Relaxed structures from a DFT study of Si2H6 adsorbed on Si-terminated C54-TiSi2(111) precovered with 10.3 Cl per nm²

They can include metastable forms and reference structures, such as a clean host or a free molecule. Learned potentials proposed many of the starting structures, and made any amorphous part.

A slab (Cl14H6Si50Ti24), relaxed in rev-vdW-DF2 with the first 30 atoms held:
94
Lattice="11.8869 0 0 -3.2621 11.4608 0 0 0 27.5" pbc="T T F"
Si 0.07 2.651 6
Si 6.014 2.651 6
Si 2.945 6.471 6
Si 8.889 6.471 6
Si -0.123 10.292 6
Si 5.82 10.292 6
Si 3.042 1.896 6.934
Si 8.986 1.896 6.934
Si -0.026 5.716 6.934
Si 5.917 5.716 6.934
Si 2.849 9.536 6.934
Si 8.792 9.536 6.934
Ti 5.072 0.384 7.256
Ti 11.016 0.384 7.256
Ti 2.004 4.204 7.256
Ti 7.947 4.204 7.256
Ti -1.065 8.024 7.256
Ti 4.879 8.024 7.256
Ti -0.968 3.448 8.19
Ti 4.975 3.448 8.19
Ti 1.907 7.269 8.19
Ti 7.85 7.269 8.19
Ti -1.162 11.089 8.19
Ti 4.782 11.089 8.19
Si 1.062 1.936 8.512
Si 7.005 1.936 8.512
Si 3.937 5.757 8.512
Si 9.88 5.757 8.512
Si 0.868 9.577 8.512
Si 6.812 9.577 8.512
Si 3.999 1.229 9.417
Si 0.912 5.041 9.427
Si 3.75 8.829 9.449
Si -2.132 8.851 9.404
Si 9.995 1.19 9.456
Si 6.844 5.047 9.468
Si 2.864 3.45 9.627
Si 2.694 11.142 9.648
Si 8.812 3.428 9.694
Si -0.17 7.303 9.709
Si 5.771 7.351 9.711
Si 8.695 11.072 9.71
Si 8.837 6.542 10.534
Si 5.917 2.674 10.644
Si 2.845 6.47 10.592
Si -0.194 10.334 10.593
Si 0.013 2.694 10.716
Si 5.9 10.366 10.757
Ti 1.97 1.123 10.941
Ti 7.93 1.143 10.947
Ti -1.113 4.969 11.026
Ti 7.871 8.811 11.133
Ti 1.798 8.782 11.218
Ti 4.909 5.035 11.288
Ti 4.948 0.389 11.842
Si 3.777 10.331 11.787
Ti 11.043 0.378 11.946
Ti 1.872 4.203 11.859
Si 3.851 2.652 11.96
Ti 7.823 4.19 11.985
Si 6.903 6.602 12.019
Ti 4.733 7.923 12.023
Ti -1.138 7.961 12.007
Si 9.835 2.615 12.087
Si 0.81 6.408 12.149
Si -2.075 10.327 12.235
Si 8.98 6.369 13.158
Si 0.21 10.131 13.233
Si 3.341 5.771 13.271
Cl 6.887 0.606 13.363
Cl 5.961 4.077 13.471
Cl 2.747 8.07 13.503
Si 7.445 9.328 13.594
Si 3.27 1.152 13.709
Si 0.847 1.417 13.712
Cl 0.824 3.649 14.009
Cl 9.051 3.157 14.063
Cl 6.579 11.279 14.088
Cl -0.133 6.932 14.152
Cl 5.702 8.22 14.421
Cl 8.769 6.073 15.239
Cl 8.743 9.247 15.22
Cl 3.568 5.543 15.325
Cl 0.546 9.835 15.303
Cl 4.013 1.828 15.534
Cl 0.563 1.001 15.753
H 6.667 3.859 16.333
H 7.067 0.208 16.438
H 9.225 1.242 16.836
Si 7.843 1.075 17.379
Si 6.819 3.168 17.647
H 5.467 3.011 18.263
H 7.656 4.024 18.54
H 7.935 0.375 18.696

A slab (Cl14H6Si50Ti24), relaxed in rev-vdW-DF2 with the first 30 atoms held:
94
Lattice="11.8869 0 0 -3.2621 11.4608 0 0 0 27.5" pbc="T T F"
Si 0.07 2.651 6
Si 6.014 2.651 6
Si 2.945 6.471 6
Si 8.889 6.471 6
Si -0.123 10.292 6
Si 5.82 10.292 6
Si 3.042 1.896 6.934
Si 8.986 1.896 6.934
Si -0.026 5.716 6.934
Si 5.917 5.716 6.934
Si 2.849 9.536 6.934
Si 8.792 9.536 6.934
Ti 5.072 0.384 7.256
Ti 11.016 0.384 7.256
Ti 2.004 4.204 7.256
Ti 7.947 4.204 7.256
Ti -1.065 8.024 7.256
Ti 4.879 8.024 7.256
Ti -0.968 3.448 8.19
Ti 4.975 3.448 8.19
Ti 1.907 7.269 8.19
Ti 7.85 7.269 8.19
Ti -1.162 11.089 8.19
Ti 4.782 11.089 8.19
Si 1.062 1.936 8.512
Si 7.005 1.936 8.512
Si 3.937 5.757 8.512
Si 9.88 5.757 8.512
Si 0.868 9.577 8.512
Si 6.812 9.577 8.512
Si 9.942 1.197 9.427
Si 0.956 5.024 9.416
Si -2.128 8.827 9.424
Si 3.8 8.831 9.445
Si 3.957 1.238 9.461
Si 6.899 5 9.454
Si 8.916 3.449 9.728
Si 2.935 3.494 9.717
Si -0.157 7.244 9.678
Si 5.789 7.245 9.688
Si 2.666 11.146 9.69
Si 8.628 11.091 9.682
Si -0.258 10.32 10.549
Si -0.02 2.67 10.562
Si 6.029 2.759 10.704
Si 2.863 6.528 10.726
Si 8.85 6.491 10.65
Si 5.779 10.316 10.708
Ti 7.707 8.719 10.944
Ti -1.023 4.969 11
Ti 8.016 1.174 11.137
Ti 4.865 5.047 11.082
Ti 1.752 8.838 11.056
Ti 2.003 1.158 11.203
Ti 10.916 0.368 11.943
Ti 1.845 4.164 11.924
Ti -1.222 7.955 11.915
Ti 4.748 8.018 11.86
Si 3.668 10.362 11.892
Si 4.034 2.814 12.042
Ti 7.979 4.173 11.956
Si 6.858 6.366 11.974
Si 0.815 6.521 12.002
Ti 4.847 0.338 12.051
Si -2.321 10.199 12.053
Si 10.049 2.749 12.229
Si 0.407 2.4 13.123
Si 6.759 1.734 13.169
Si 0.293 9.518 13.183
Si 9.647 5.512 13.346
Cl 6.773 8.095 13.34
Cl 2.832 0.329 13.474
Si 4.218 5.609 13.531
Si 8.966 0.629 13.625
Cl 3.322 7.659 13.875
Cl 8.477 10.688 14.017
Cl 9.676 7.567 14.131
Cl 6.964 3.555 14.209
Cl 2.38 4.69 14.32
Cl 4.968 10.258 14.471
Cl 5.655 0.596 14.611
Cl -1.298 4.792 15.078
Cl 0.726 2.123 15.197
Cl 0.68 9.259 15.224
Cl 9.29 1.597 15.444
Cl 5.229 5.735 15.383
H 3.54 2.122 16.66
H -1.867 10.57 16.66
H 4.755 0.292 17.684
Si 3.558 1.177 17.818
Si -1.657 11.339 17.922
H 0.41 0.739 18.167
H -1.531 10.367 19.05
H 3.7 1.972 19.075

A slab (Cl14H6Si50Ti24), relaxed in rev-vdW-DF2 with the first 30 atoms held:
94
Lattice="11.8869 0 0 -3.2621 11.4608 0 0 0 27.5" pbc="T T F"
Si 0.07 2.651 6
Si 6.014 2.651 6
Si 2.945 6.471 6
Si 8.889 6.471 6
Si -0.123 10.292 6
Si 5.82 10.292 6
Si 3.042 1.896 6.934
Si 8.986 1.896 6.934
Si -0.026 5.716 6.934
Si 5.917 5.716 6.934
Si 2.849 9.536 6.934
Si 8.792 9.536 6.934
Ti 5.072 0.384 7.256
Ti 11.016 0.384 7.256
Ti 2.004 4.204 7.256
Ti 7.947 4.204 7.256
Ti -1.065 8.024 7.256
Ti 4.879 8.024 7.256
Ti -0.968 3.448 8.19
Ti 4.975 3.448 8.19
Ti 1.907 7.269 8.19
Ti 7.85 7.269 8.19
Ti -1.162 11.089 8.19
Ti 4.782 11.089 8.19
Si 1.062 1.936 8.512
Si 7.005 1.936 8.512
Si 3.937 5.757 8.512
Si 9.88 5.757 8.512
Si 0.868 9.577 8.512
Si 6.812 9.577 8.512
Si 9.955 1.203 9.41
Si 0.949 5.026 9.399
Si 6.88 5.003 9.447
Si -2.136 8.861 9.431
Si 3.97 1.205 9.46
Si 3.782 8.836 9.457
Si -0.199 7.272 9.639
Si 2.909 3.477 9.672
Si 8.888 3.458 9.716
Si 5.788 7.258 9.676
Si 2.696 11.137 9.685
Si 8.631 11.102 9.696
Si -0.03 2.663 10.559
Si -0.242 10.294 10.577
Si 2.856 6.485 10.66
Si 8.838 6.524 10.654
Si 5.748 10.339 10.711
Si 6.03 2.731 10.786
Ti -1.058 4.966 10.968
Ti 7.702 8.748 10.954
Ti 8.075 1.227 11.076
Ti 4.859 5.028 11.104
Ti 2.006 1.159 11.211
Ti 1.832 8.85 11.258
Ti 4.724 8.011 11.835
Ti 4.87 0.383 11.907
Ti 1.796 4.196 11.859
Si 0.739 6.503 11.891
Ti -1.235 8.008 11.916
Ti 10.902 0.381 11.966
Si 3.932 2.806 11.964
Ti 7.958 4.161 11.992
Si 6.825 6.387 11.97
Si -2.332 10.231 12.109
Si 3.715 10.525 12.056
Si 10.088 2.777 12.234
Si 0.447 2.394 13.128
Si 6.652 1.674 13.184
Si 0.283 9.604 13.245
Si 9.696 5.537 13.308
Cl 6.715 8.156 13.337
Cl 2.983 8.018 13.412
Cl 3.043 0.349 13.575
Si 8.88 0.768 13.628
Si 4.279 4.976 13.744
Cl 2.021 5.201 14.108
Cl 9.657 7.579 14.119
Cl 8.462 10.728 14.068
Cl 7.139 3.619 14.223
Cl 4.671 10.364 14.368
Cl 4.123 3.135 14.872
Cl -1.338 4.79 15.072
Cl 0.799 2.187 15.189
Cl 4.971 6.169 15.344
Cl 0.646 9.267 15.282
Cl 9.338 1.522 15.513
H 5.723 0.738 15.625
Si 5.677 0.639 17.121
H 2.524 0.061 17.151
H 2.971 10.768 17.506
H 6.56 1.711 17.675
H 3.061 2.33 17.834
Si 3.485 0.901 17.926
H 3.442 0.482 19.359

A slab (Cl14H6Si50Ti24), relaxed in rev-vdW-DF2 with the first 30 atoms held:
94
Lattice="11.8869 0 0 -3.2621 11.4608 0 0 0 27.5" pbc="T T F"
Si 0.07 2.651 6
Si 6.014 2.651 6
Si 2.945 6.471 6
Si 8.889 6.471 6
Si -0.123 10.292 6
Si 5.82 10.292 6
Si 3.042 1.896 6.934
Si 8.986 1.896 6.934
Si -0.026 5.716 6.934
Si 5.917 5.716 6.934
Si 2.849 9.536 6.934
Si 8.792 9.536 6.934
Ti 5.072 0.384 7.256
Ti 11.016 0.384 7.256
Ti 2.004 4.204 7.256
Ti 7.947 4.204 7.256
Ti -1.065 8.024 7.256
Ti 4.879 8.024 7.256
Ti -0.968 3.448 8.19
Ti 4.975 3.448 8.19
Ti 1.907 7.269 8.19
Ti 7.85 7.269 8.19
Ti -1.162 11.089 8.19
Ti 4.782 11.089 8.19
Si 1.062 1.936 8.512
Si 7.005 1.936 8.512
Si 3.937 5.757 8.512
Si 9.88 5.757 8.512
Si 0.868 9.577 8.512
Si 6.812 9.577 8.512
Si 9.964 1.192 9.412
Si 0.94 5.022 9.403
Si -2.13 8.848 9.432
Si 3.974 1.21 9.46
Si 6.887 5.015 9.459
Si 3.772 8.853 9.463
Si -0.193 7.261 9.645
Si 8.888 3.448 9.712
Si 2.91 3.484 9.68
Si 5.786 7.275 9.694
Si 2.712 11.142 9.726
Si 8.644 11.092 9.677
Si -0.035 2.653 10.563
Si -0.211 10.303 10.575
Si 2.863 6.513 10.684
Si 8.821 6.501 10.655
Si 5.772 10.36 10.661
Si 6.008 2.77 10.773
Ti 8 1.232 11.01
Ti -1.059 4.947 11.009
Ti 7.711 8.75 10.96
Ti 4.858 5.038 11.104
Ti 2.014 1.153 11.205
Ti 1.861 8.867 11.292
Ti 10.948 0.345 11.932
Ti 1.794 4.181 11.858
Si 0.759 6.511 11.909
Ti -1.236 7.974 11.912
Ti 4.739 8.028 11.869
Ti 4.892 0.297 12.031
Si 3.948 2.792 12.028
Ti 7.967 4.188 11.957
Si 6.827 6.395 12.018
Si -2.295 10.204 12.089
Si 3.878 10.475 12.128
Si 9.993 2.662 12.208
Si 6.944 1.673 13.149
Si 0.364 2.437 13.121
Si 0.239 9.568 13.241
Si 9.646 5.526 13.333
Si 8.889 0.044 13.378
Cl 6.692 8.196 13.387
Cl 2.875 0.369 13.474
Cl 3.048 8.157 13.53
Si 4.262 5.062 13.642
Cl 2.036 5.264 14.107
Cl 9.649 7.561 14.124
Cl 8.606 10.712 14.053
Cl 7.28 3.421 14.33
Cl 5.796 0.408 14.504
Cl 4.124 3.102 14.634
Cl 10.439 4.737 15.108
Cl 0.682 2.216 15.194
Cl 5.063 6.049 15.322
Cl 0.465 9.326 15.308
Cl 9.03 0.499 15.439
H 4.596 9.018 16.147
H 1.823 6.782 16.776
H 2.923 10.36 17.276
Si 3.84 9.19 17.422
Si 2.621 7.252 17.948
H 3.541 6.153 18.368
H 4.815 9.489 18.513
H 1.681 7.541 19.073

A slab (Cl14Si48Ti24), relaxed in rev-vdW-DF2 with the first 30 atoms held:
86
Lattice="11.8869 0 0 -3.2621 11.4608 0 0 0 27.5" pbc="T T F"
Si 0.07 2.651 6
Si 6.014 2.651 6
Si 2.945 6.471 6
Si 8.889 6.471 6
Si -0.123 10.292 6
Si 5.82 10.292 6
Si 3.042 1.896 6.934
Si 8.986 1.896 6.934
Si -0.026 5.716 6.934
Si 5.917 5.716 6.934
Si 2.849 9.536 6.934
Si 8.792 9.536 6.934
Ti 5.072 0.384 7.256
Ti 11.016 0.384 7.256
Ti 2.004 4.204 7.256
Ti 7.947 4.204 7.256
Ti -1.065 8.024 7.256
Ti 4.879 8.024 7.256
Ti -0.968 3.448 8.19
Ti 4.975 3.448 8.19
Ti 1.907 7.269 8.19
Ti 7.85 7.269 8.19
Ti -1.162 11.089 8.19
Ti 4.782 11.089 8.19
Si 1.062 1.936 8.512
Si 7.005 1.936 8.512
Si 3.937 5.757 8.512
Si 9.88 5.757 8.512
Si 0.868 9.577 8.512
Si 6.812 9.577 8.512
Si 9.941 1.196 9.428
Si 0.957 5.023 9.415
Si -2.129 8.828 9.424
Si 3.799 8.833 9.446
Si 3.959 1.238 9.461
Si 6.9 5 9.455
Si 8.916 3.447 9.729
Si 2.935 3.492 9.717
Si -0.158 7.244 9.675
Si 5.79 7.244 9.686
Si 2.669 11.147 9.692
Si 8.629 11.093 9.683
Si -0.256 10.319 10.547
Si -0.019 2.668 10.566
Si 8.849 6.492 10.65
Si 6.031 2.76 10.707
Si 2.859 6.525 10.721
Si 5.777 10.317 10.708
Ti 7.706 8.72 10.944
Ti -1.025 4.968 10.995
Ti 8.016 1.176 11.144
Ti 4.864 5.049 11.08
Ti 1.752 8.837 11.061
Ti 2.005 1.157 11.201
Ti 10.917 0.366 11.947
Ti 1.843 4.162 11.923
Ti -1.223 7.955 11.912
Ti 4.746 8.017 11.856
Si 3.669 10.365 11.896
Ti 4.851 0.341 12.049
Si 4.035 2.818 12.044
Ti 7.984 4.175 11.957
Si 6.856 6.366 11.973
Si 0.809 6.516 11.996
Si -2.321 10.198 12.054
Si 10.058 2.751 12.235
Si 0.419 2.394 13.136
Si 6.758 1.733 13.181
Si 0.287 9.523 13.185
Si 9.658 5.509 13.344
Cl 6.768 8.102 13.335
Cl 2.838 0.328 13.463
Si 4.211 5.617 13.521
Si 8.967 0.632 13.636
Cl 3.312 7.678 13.866
Cl 8.487 10.685 14.021
Cl 9.671 7.564 14.126
Cl 6.963 3.564 14.207
Cl 2.367 4.713 14.314
Cl 4.98 10.272 14.502
Cl 5.65 0.612 14.634
Cl -1.266 4.799 15.069
Cl 0.765 2.106 15.205
Cl 0.646 9.271 15.231
Cl 9.304 1.626 15.438
Cl 5.221 5.749 15.373
